Relaxed structures from a DFT study of CoCp(CO)2 adsorbed on amorphous Al2O3 with 7.2 OH per nm²

They can include metastable forms and reference structures, such as a clean host or a free molecule. Learned potentials proposed many of the starting structures, and made any amorphous part.

A slab (Al36C7CoH19O63), relaxed in r2SCAN+rVV10 with the first 52 atoms held:
126
Lattice="10.3634 0 0 -0.0736 10.699 0 0 0 33" pbc="T T F"
H 0.559 4.656 5
H 9.607 0.713 5.199
H 5.632 10.403 5.731
O 0.467 5.129 5.829
O 9.748 10.666 5.761
H 9.216 6.821 6.071
O 5.081 10.394 6.52
H 5.85 3.325 6.611
H 1.074 0.032 6.696
O 8.667 6.339 6.703
O 9.895 2.857 6.856
O 7.309 9.059 6.923
O 7.394 1.112 7.008
O 5.21 2.731 7.013
O 2.407 3.369 7.13
Al 9.449 4.684 7.081
Al 1.776 5.05 7.104
O 2.843 6.349 7.106
Al 8.641 10.293 7.097
O 1.708 0.529 7.281
Al 1.059 2.227 7.485
Al 5.694 1.061 7.626
O 7.882 4.029 7.639
O 9.609 8.793 7.656
Al 5.698 9.097 7.78
Al 8.473 2.212 7.85
Al 8.071 7.673 7.858
O 3.776 9.044 8.201
Al 3.864 3.176 8.336
O 0.419 4.942 8.326
O 9.387 0.712 8.424
Al 3.141 7.388 8.432
O 4.031 1.361 8.509
O 6.329 7.542 8.528
Al 2.936 10.63 8.5
O 5.972 10.427 8.972
Al 6.879 4.149 9.114
O 0.801 2.328 9.245
O 5.134 4.168 9.174
Al 10.305 8.272 9.16
O 1.593 7.613 9.329
O 9.011 7.104 9.36
O 7.605 2.534 9.503
O 2.728 4.054 9.619
Al 0.226 0.58 9.739
O 4.096 6.629 9.674
Al 0.954 4.024 9.782
O 1.936 10.629 9.955
O 7.274 5.504 10.122
Al 5.875 6.843 10.183
O 9.971 9.604 10.252
Al 4.009 4.947 10.604
Al 5.892 10.119 10.642
Al 8.886 5.941 10.717
O 10.047 4.548 10.951
Al 8.025 1.816 11.086
Al 1.989 7.263 11.078
O 9.748 1.319 11.215
O 6.375 8.449 11.204
O 4.39 10.535 11.497
O 6.882 0.565 11.578
O 2.478 5.646 11.566
O 5.231 5.975 11.617
O 4.531 3.554 11.745
O 0.267 7.418 11.659
Al 2.556 10.393 11.684
Al 10.095 9.121 11.897
O 2.742 8.528 12.054
O 7.672 3.123 12.19
O 2.311 1.425 12.326
O 8.599 5.927 12.536
O 0.887 10.217 12.53
Al 0.404 1.195 12.716
Al 3.504 2.587 12.811
Al 6.032 3.332 12.764
Al 9.625 4.356 12.81
Al 7.068 8.491 12.89
Al 5.359 0.234 13.033
O 8.817 8.621 12.96
O 0.291 2.912 13.331
Al 2.266 5.35 13.305
Al 5.145 6.134 13.319
Al 9.961 7.023 13.446
O 5.079 1.911 13.493
O 0.546 5.49 13.526
H 1.207 3.247 13.654
O 2.661 3.743 13.8
O 6.486 7.144 13.843
O 6.627 9.993 13.791
O 9.425 0.908 13.946
O 6.041 4.7 13.888
O 3.502 6.557 13.88
Al 2.857 8.323 13.917
O 3.899 9.977 13.9
Al 7.629 5.629 14.239
O 1.005 8.027 14.16
O 8.661 4.133 14.377
Al 8.045 10.66 14.667
Al 9.18 2.505 14.874
O 8.912 6.773 14.944
H 3.909 10.006 14.875
H 0.878 8.274 15.085
O 7.623 1.57 15.362
H 8.629 7.613 15.361
O 3.016 8.595 15.69
H 3.766 3.509 15.766
O 8.468 9.432 15.822
H 7.007 1.864 16.048
H 4.838 1.074 16.095
H 3.203 7.838 16.243
O 10.165 2.485 16.285
O 6.919 5.462 16.337
H 0.244 3.284 16.564
H 9.029 9.689 16.556
C 4.003 3.045 16.714
C 4.568 1.754 16.886
C 6.462 4.544 16.889
Co 5.795 3.225 17.719
C 3.762 3.61 18.015
H 3.341 4.584 18.208
C 4.734 1.549 18.28
C 7.244 2.9 18.601
H 5.172 0.677 18.742
C 4.213 2.693 18.98
O 8.191 2.685 19.209
H 4.203 2.827 20.049

A slab (Al36C7CoH19O63), relaxed in r2SCAN+rVV10 with the first 52 atoms held:
126
Lattice="10.3634 0 0 -0.0736 10.699 0 0 0 33" pbc="T T F"
H 0.559 4.656 5
H 9.607 0.713 5.199
H 5.632 10.403 5.731
O 0.467 5.129 5.829
O 9.748 10.666 5.761
H 9.216 6.821 6.071
O 5.081 10.394 6.52
H 5.85 3.325 6.611
H 1.074 0.032 6.696
O 8.667 6.339 6.703
O 9.895 2.857 6.856
O 7.309 9.059 6.923
O 7.394 1.112 7.008
O 5.21 2.731 7.013
O 2.407 3.369 7.13
Al 9.449 4.684 7.081
Al 1.776 5.05 7.104
O 2.843 6.349 7.106
Al 8.641 10.293 7.097
O 1.708 0.529 7.281
Al 1.059 2.227 7.485
Al 5.694 1.061 7.626
O 7.882 4.029 7.639
O 9.609 8.793 7.656
Al 5.698 9.097 7.78
Al 8.473 2.212 7.85
Al 8.071 7.673 7.858
O 3.776 9.044 8.201
Al 3.864 3.176 8.336
O 0.419 4.942 8.326
O 9.387 0.712 8.424
Al 3.141 7.388 8.432
O 4.031 1.361 8.509
O 6.329 7.542 8.528
Al 2.936 10.63 8.5
O 5.972 10.427 8.972
Al 6.879 4.149 9.114
O 0.801 2.328 9.245
O 5.134 4.168 9.174
Al 10.305 8.272 9.16
O 1.593 7.613 9.329
O 9.011 7.104 9.36
O 7.605 2.534 9.503
O 2.728 4.054 9.619
Al 0.226 0.58 9.739
O 4.096 6.629 9.674
Al 0.954 4.024 9.782
O 1.936 10.629 9.955
O 7.274 5.504 10.122
Al 5.875 6.843 10.183
O 9.971 9.604 10.252
Al 4.009 4.947 10.604
Al 5.895 10.121 10.645
Al 8.886 5.939 10.715
O 10.049 4.547 10.954
Al 8.027 1.815 11.085
Al 1.989 7.266 11.08
O 9.753 1.326 11.211
O 6.375 8.447 11.201
O 4.393 10.532 11.505
O 6.896 0.557 11.577
O 2.476 5.649 11.565
O 5.233 5.973 11.616
O 0.268 7.424 11.663
Al 2.556 10.39 11.684
O 4.521 3.56 11.76
Al 10.09 9.126 11.896
O 2.745 8.527 12.058
O 7.666 3.12 12.188
O 2.311 1.423 12.326
O 8.599 5.929 12.532
O 0.888 10.215 12.526
Al 0.41 1.196 12.708
Al 3.499 2.586 12.826
Al 6.028 3.326 12.765
Al 9.636 4.359 12.811
Al 7.064 8.49 12.886
Al 5.342 0.228 13.05
O 8.814 8.623 12.962
Al 2.261 5.354 13.305
Al 5.143 6.128 13.319
O 0.286 2.906 13.36
Al 9.958 7.03 13.447
O 5.077 1.909 13.495
O 0.541 5.498 13.526
H 1.244 3.256 13.646
O 2.606 3.73 13.782
O 6.485 7.141 13.838
O 6.615 9.985 13.793
O 9.426 0.89 13.922
O 6.044 4.696 13.889
O 3.503 6.552 13.878
Al 2.857 8.321 13.923
O 3.881 9.979 13.915
Al 7.631 5.626 14.217
O 1.004 8.026 14.168
O 8.663 4.138 14.369
Al 8.037 10.667 14.645
Al 9.202 2.505 14.836
O 8.9 6.773 14.946
H 3.888 10.042 14.887
H 0.923 8.187 15.117
O 7.631 1.593 15.318
H 8.602 7.611 15.353
O 2.999 8.56 15.703
O 8.439 9.475 15.849
H 6.978 1.898 15.964
H 3.254 7.801 16.226
O 10.13 2.459 16.299
H 0.612 2.907 16.337
O 6.872 5.437 16.362
H 9.161 9.699 16.44
O 3.631 2.66 16.522
C 4.635 2.859 17.039
C 6.565 4.489 16.958
H 6.998 0.39 17.928
Co 6.127 3.121 17.869
H 8.845 2.346 18.002
C 6.943 1.299 18.509
C 7.92 2.311 18.57
C 5.838 1.708 19.334
C 7.425 3.34 19.45
H 4.919 1.156 19.464
H 7.94 4.26 19.678
C 6.157 2.951 19.949
H 5.53 3.507 20.626

A slab (Al36C7CoH19O63), relaxed in r2SCAN+rVV10 with the first 52 atoms held:
126
Lattice="10.3634 0 0 -0.0736 10.699 0 0 0 33" pbc="T T F"
H 0.559 4.656 5
H 9.607 0.713 5.199
H 5.632 10.403 5.731
O 0.467 5.129 5.829
O 9.748 10.666 5.761
H 9.216 6.821 6.071
O 5.081 10.394 6.52
H 5.85 3.325 6.611
H 1.074 0.032 6.696
O 8.667 6.339 6.703
O 9.895 2.857 6.856
O 7.309 9.059 6.923
O 7.394 1.112 7.008
O 5.21 2.731 7.013
O 2.407 3.369 7.13
Al 9.449 4.684 7.081
Al 1.776 5.05 7.104
O 2.843 6.349 7.106
Al 8.641 10.293 7.097
O 1.708 0.529 7.281
Al 1.059 2.227 7.485
Al 5.694 1.061 7.626
O 7.882 4.029 7.639
O 9.609 8.793 7.656
Al 5.698 9.097 7.78
Al 8.473 2.212 7.85
Al 8.071 7.673 7.858
O 3.776 9.044 8.201
Al 3.864 3.176 8.336
O 0.419 4.942 8.326
O 9.387 0.712 8.424
Al 3.141 7.388 8.432
O 4.031 1.361 8.509
O 6.329 7.542 8.528
Al 2.936 10.63 8.5
O 5.972 10.427 8.972
Al 6.879 4.149 9.114
O 0.801 2.328 9.245
O 5.134 4.168 9.174
Al 10.305 8.272 9.16
O 1.593 7.613 9.329
O 9.011 7.104 9.36
O 7.605 2.534 9.503
O 2.728 4.054 9.619
Al 0.226 0.58 9.739
O 4.096 6.629 9.674
Al 0.954 4.024 9.782
O 1.936 10.629 9.955
O 7.274 5.504 10.122
Al 5.875 6.843 10.183
O 9.971 9.604 10.252
Al 4.009 4.947 10.604
Al 5.904 10.112 10.637
Al 8.886 5.939 10.716
O 10.047 4.55 10.954
Al 8.029 1.817 11.083
Al 1.984 7.266 11.081
O 9.748 1.316 11.218
O 6.386 8.44 11.192
O 4.4 10.522 11.477
O 6.889 0.563 11.576
O 2.47 5.648 11.563
O 5.23 5.976 11.617
O 4.525 3.56 11.742
O 0.263 7.424 11.675
Al 2.565 10.391 11.697
Al 10.09 9.126 11.899
O 2.737 8.525 12.062
O 7.674 3.124 12.188
O 2.309 1.428 12.32
O 8.594 5.929 12.537
O 0.887 10.215 12.536
Al 0.41 1.197 12.716
Al 6.028 3.334 12.749
Al 3.498 2.596 12.811
Al 9.624 4.353 12.816
Al 7.059 8.476 12.879
Al 5.359 0.246 13.011
O 8.809 8.634 12.972
O 0.278 2.91 13.334
Al 2.259 5.357 13.304
Al 5.127 6.129 13.32
O 5.08 1.917 13.472
O 0.536 5.494 13.538
Al 9.952 7.026 13.463
H 1.211 3.251 13.644
O 2.624 3.74 13.776
O 6.471 7.14 13.84
O 6.597 9.97 13.77
O 6.041 4.698 13.876
O 3.491 6.572 13.868
Al 2.833 8.336 13.928
O 3.822 10.049 13.853
O 9.441 0.891 13.958
Al 7.615 5.623 14.213
O 0.992 8.025 14.197
O 8.643 4.13 14.384
Al 8.042 10.623 14.624
H 3.652 10.34 14.76
Al 9.147 2.489 14.863
O 8.878 6.758 14.955
H 0.865 8.222 15.134
O 7.583 1.533 15.292
H 8.593 7.6 15.369
O 2.92 8.569 15.705
H 6.814 1.733 15.828
O 8.439 9.405 15.799
H 1.652 4.455 16.047
H 3.779 8.676 16.117
O 10.142 2.48 16.276
O 6.657 5.47 16.439
O 4.971 1.641 16.579
H 8.953 9.668 16.564
H 10.145 3.28 16.803
C 5.65 5.013 16.802
H 2.855 6.757 16.777
C 4.668 2.723 16.86
C 2.157 4.656 16.979
Co 4.194 4.291 17.323
C 2.798 5.847 17.363
H 2.005 2.679 18
C 2.362 3.699 18.024
C 3.377 5.64 18.671
C 3.084 4.326 19.09
H 3.947 6.37 19.223
H 3.383 3.862 20.016

A slab (Al36C7CoH19O63), relaxed in r2SCAN+rVV10 with the first 52 atoms held:
126
Lattice="10.3634 0 0 -0.0736 10.699 0 0 0 33" pbc="T T F"
H 0.559 4.656 5
H 9.607 0.713 5.199
H 5.632 10.403 5.731
O 0.467 5.129 5.829
O 9.748 10.666 5.761
H 9.216 6.821 6.071
O 5.081 10.394 6.52
H 5.85 3.325 6.611
H 1.074 0.032 6.696
O 8.667 6.339 6.703
O 9.895 2.857 6.856
O 7.309 9.059 6.923
O 7.394 1.112 7.008
O 5.21 2.731 7.013
O 2.407 3.369 7.13
Al 9.449 4.684 7.081
Al 1.776 5.05 7.104
O 2.843 6.349 7.106
Al 8.641 10.293 7.097
O 1.708 0.529 7.281
Al 1.059 2.227 7.485
Al 5.694 1.061 7.626
O 7.882 4.029 7.639
O 9.609 8.793 7.656
Al 5.698 9.097 7.78
Al 8.473 2.212 7.85
Al 8.071 7.673 7.858
O 3.776 9.044 8.201
Al 3.864 3.176 8.336
O 0.419 4.942 8.326
O 9.387 0.712 8.424
Al 3.141 7.388 8.432
O 4.031 1.361 8.509
O 6.329 7.542 8.528
Al 2.936 10.63 8.5
O 5.972 10.427 8.972
Al 6.879 4.149 9.114
O 0.801 2.328 9.245
O 5.134 4.168 9.174
Al 10.305 8.272 9.16
O 1.593 7.613 9.329
O 9.011 7.104 9.36
O 7.605 2.534 9.503
O 2.728 4.054 9.619
Al 0.226 0.58 9.739
O 4.096 6.629 9.674
Al 0.954 4.024 9.782
O 1.936 10.629 9.955
O 7.274 5.504 10.122
Al 5.875 6.843 10.183
O 9.971 9.604 10.252
Al 4.009 4.947 10.604
Al 5.892 10.115 10.64
Al 8.887 5.94 10.717
O 10.048 4.547 10.952
Al 8.024 1.815 11.085
Al 1.99 7.263 11.079
O 9.747 1.32 11.215
O 6.377 8.446 11.203
O 4.39 10.53 11.494
O 6.881 0.562 11.577
O 2.479 5.646 11.567
O 5.232 5.975 11.618
O 4.527 3.557 11.745
O 0.268 7.418 11.659
Al 2.555 10.393 11.684
Al 10.096 9.121 11.897
O 2.741 8.528 12.058
O 7.669 3.122 12.188
O 2.311 1.426 12.326
O 8.6 5.926 12.537
O 0.885 10.219 12.531
Al 0.401 1.197 12.717
Al 3.501 2.591 12.811
Al 6.03 3.336 12.758
Al 9.629 4.356 12.812
Al 7.07 8.488 12.889
Al 5.363 0.23 13.025
O 8.819 8.62 12.961
O 0.292 2.912 13.335
Al 2.267 5.348 13.306
Al 5.144 6.133 13.321
Al 9.961 7.024 13.447
O 5.08 1.909 13.478
O 0.547 5.492 13.528
H 1.211 3.246 13.658
O 2.659 3.741 13.806
O 6.487 7.143 13.843
O 6.628 9.989 13.788
O 9.418 0.909 13.945
O 6.04 4.698 13.889
O 3.501 6.556 13.882
Al 2.859 8.325 13.922
O 3.905 9.979 13.903
Al 7.629 5.628 14.241
O 1.004 8.029 14.162
O 8.66 4.133 14.376
Al 8.041 10.658 14.667
Al 9.172 2.503 14.875
O 8.912 6.772 14.945
H 3.93 10.016 14.876
H 0.863 8.303 15.077
O 7.612 1.568 15.36
H 8.629 7.61 15.364
H 4.525 1.738 15.64
O 3.025 8.599 15.692
O 8.469 9.434 15.824
H 6.993 1.859 16.044
H 3.547 4.131 16.222
O 10.146 2.479 16.293
O 6.924 5.462 16.338
H 3.145 7.837 16.256
C 4.367 2.107 16.641
H 0.238 3.272 16.572
H 9.017 9.696 16.566
C 6.454 4.551 16.891
C 3.856 3.404 16.959
Co 5.757 3.245 17.714
C 4.679 1.468 17.855
H 5.112 0.486 17.966
C 3.797 3.539 18.382
C 7.196 2.871 18.593
C 4.328 2.358 18.935
H 3.448 4.4 18.927
O 8.136 2.625 19.199
H 4.464 2.151 19.984
